Relaxed structures from a DFT study of SiI2 adsorbed on Si-terminated CoSi2(111)

They can include metastable forms and reference structures, such as a clean host or a free molecule. Learned potentials proposed many of the starting structures, and made any amorphous part.

A slab (Co36I2Si73), relaxed in rev-vdW-DF2 with the first 54 atoms held:
111
Lattice="11.3475 0 0 -5.6737 9.8272 0 0 0 27.5" pbc="T T F"
Si 0 2.184 6
Si 3.783 2.184 6
Si 7.565 2.184 6
Si -1.891 5.46 6
Si 1.891 5.46 6
Si 5.674 5.46 6
Si -3.782 8.735 6
Si 0 8.735 6
Si 3.783 8.735 6
Co 1.891 1.092 6.772
Co 5.674 1.092 6.772
Co 9.456 1.092 6.772
Co 0 4.368 6.772
Co 3.783 4.368 6.772
Co 7.565 4.368 6.772
Co -1.891 7.643 6.772
Co 1.891 7.643 6.772
Co 5.674 7.643 6.772
Si 0 0 7.544
Si 3.783 0 7.544
Si 7.565 0 7.544
Si -1.891 3.276 7.544
Si 1.891 3.276 7.544
Si 5.674 3.276 7.544
Si -3.783 6.552 7.544
Si 0 6.552 7.544
Si 3.783 6.552 7.544
Si 1.891 1.092 9.088
Si 5.674 1.092 9.088
Si 9.456 1.092 9.088
Si 0 4.368 9.088
Si 3.783 4.368 9.088
Si 7.565 4.368 9.088
Si -1.891 7.643 9.088
Si 1.891 7.643 9.088
Si 5.674 7.643 9.088
Co 0 0 9.861
Co 3.783 0 9.861
Co 7.565 0 9.861
Co -1.891 3.276 9.861
Co 1.891 3.276 9.861
Co 5.674 3.276 9.861
Co -3.783 6.552 9.861
Co 0 6.552 9.861
Co 3.783 6.552 9.861
Si 0 2.184 10.633
Si 3.783 2.184 10.633
Si 7.565 2.184 10.633
Si -1.891 5.46 10.633
Si 1.891 5.46 10.633
Si 5.674 5.46 10.633
Si -3.782 8.735 10.633
Si 0 8.735 10.633
Si 3.783 8.735 10.633
Si -1.871 3.251 12.195
Si 1.926 3.256 12.193
Si 5.703 3.254 12.192
Si -3.753 6.535 12.186
Si 0.031 6.546 12.195
Si 3.808 6.537 12.188
Si -5.649 9.812 12.188
Si -1.858 9.813 12.192
Si 1.916 9.813 12.178
Co 0.03 2.168 12.933
Co 3.815 2.165 12.943
Co -1.864 5.444 12.932
Co 1.919 5.441 12.933
Co 5.698 5.445 12.934
Co -3.757 8.721 12.934
Co 3.805 8.722 12.936
Co 7.583 2.16 12.961
Co 0.03 8.732 12.961
Si 1.915 1.078 13.713
Si 9.479 1.077 13.707
Si 0.021 4.355 13.707
Si 3.806 4.354 13.712
Si 7.585 4.352 13.698
Si -1.867 7.634 13.698
Si 1.915 7.631 13.707
Si 5.695 7.631 13.697
Si 5.693 1.081 13.756
Si 0.019 2.171 15.244
Si 3.788 2.181 15.249
Si 1.912 5.45 15.244
Si -1.875 5.45 15.245
Si 5.687 5.465 15.238
Si -3.78 8.721 15.238
Si 3.823 8.712 15.236
Si 7.56 2.143 15.286
Si 0.033 8.76 15.286
Co 1.907 1.088 16.024
Co 9.473 1.077 16.005
Co 0.018 4.357 16.014
Co 3.794 4.356 16.024
Co 7.578 4.354 15.991
Co -1.872 7.639 15.991
Co 1.912 7.637 16.005
Co 5.69 7.634 16.01
Co 5.632 1.116 16.158
Si -1.873 3.271 16.659
Si 1.891 3.276 16.701
Si 5.676 3.333 16.679
Si -3.765 6.542 16.674
Si 0.013 6.538 16.659
Si 3.794 6.541 16.688
Si -5.659 9.822 16.688
Si -1.94 9.797 16.68
Si 2.011 9.758 16.79
Si 6.109 0.844 18.31
I 6.94 2.623 19.859
I -0.702 9.069 19.859

A slab (Co36I2Si73), relaxed in rev-vdW-DF2 with the first 54 atoms held:
111
Lattice="11.3475 0 0 -5.6737 9.8272 0 0 0 27.5" pbc="T T F"
Si 0 2.184 6
Si 3.783 2.184 6
Si 7.565 2.184 6
Si -1.891 5.46 6
Si 1.891 5.46 6
Si 5.674 5.46 6
Si -3.782 8.735 6
Si 0 8.735 6
Si 3.783 8.735 6
Co 1.891 1.092 6.772
Co 5.674 1.092 6.772
Co 9.456 1.092 6.772
Co 0 4.368 6.772
Co 3.783 4.368 6.772
Co 7.565 4.368 6.772
Co -1.891 7.643 6.772
Co 1.891 7.643 6.772
Co 5.674 7.643 6.772
Si 0 0 7.544
Si 3.783 0 7.544
Si 7.565 0 7.544
Si -1.891 3.276 7.544
Si 1.891 3.276 7.544
Si 5.674 3.276 7.544
Si -3.783 6.552 7.544
Si 0 6.552 7.544
Si 3.783 6.552 7.544
Si 1.891 1.092 9.088
Si 5.674 1.092 9.088
Si 9.456 1.092 9.088
Si 0 4.368 9.088
Si 3.783 4.368 9.088
Si 7.565 4.368 9.088
Si -1.891 7.643 9.088
Si 1.891 7.643 9.088
Si 5.674 7.643 9.088
Co 0 0 9.861
Co 3.783 0 9.861
Co 7.565 0 9.861
Co -1.891 3.276 9.861
Co 1.891 3.276 9.861
Co 5.674 3.276 9.861
Co -3.783 6.552 9.861
Co 0 6.552 9.861
Co 3.783 6.552 9.861
Si 0 2.184 10.633
Si 3.783 2.184 10.633
Si 7.565 2.184 10.633
Si -1.891 5.46 10.633
Si 1.891 5.46 10.633
Si 5.674 5.46 10.633
Si -3.782 8.735 10.633
Si 0 8.735 10.633
Si 3.783 8.735 10.633
Si 7.575 0 12.198
Si -1.87 3.268 12.192
Si 1.914 3.265 12.181
Si 5.702 3.264 12.188
Si -3.757 6.534 12.185
Si 0.014 6.534 12.18
Si 3.816 6.532 12.192
Si -5.656 9.808 12.184
Si -1.865 9.81 12.185
Co 0.023 2.164 12.919
Co 3.805 2.171 12.925
Co 1.915 5.45 12.931
Co -3.762 8.723 12.925
Co 3.793 8.723 12.928
Co 7.585 2.194 12.97
Co -1.881 5.444 12.967
Co 5.712 5.437 12.965
Co 0.015 8.716 12.955
Si 1.912 1.085 13.695
Si 5.686 1.08 13.714
Si 9.473 1.083 13.709
Si 0.021 4.353 13.692
Si 3.8 4.351 13.704
Si -1.88 7.633 13.719
Si 1.901 7.628 13.714
Si 5.685 7.634 13.698
Si 7.589 4.365 13.789
Si 0.038 2.158 15.211
Si 3.786 2.179 15.224
Si 1.927 5.436 15.227
Si 3.766 8.725 15.231
Si -3.799 8.774 15.208
Si 7.578 2.2 15.288
Si 5.676 5.439 15.269
Si -1.852 5.477 15.269
Si -0.016 8.7 15.275
Co 1.902 1.085 16.019
Co 5.688 1.081 16.018
Co 9.467 1.071 16.019
Co 0.028 4.355 15.985
Co 3.798 4.359 16.024
Co 1.883 7.626 16.029
Co 5.652 7.659 16
Co -1.942 7.671 16.088
Co 7.602 4.392 16.177
Si -1.787 3.209 16.628
Si 7.485 6.648 16.6
Si 0.004 0.007 16.696
Si 3.788 0.057 16.689
Si 5.629 3.23 16.68
Si 1.901 3.26 16.69
Si 3.776 6.551 16.679
Si 1.895 9.815 16.675
Si 0.104 6.471 16.815
Si -1.694 7.109 18.2
I 8.067 4.799 18.805
I -1.874 8.402 20.298
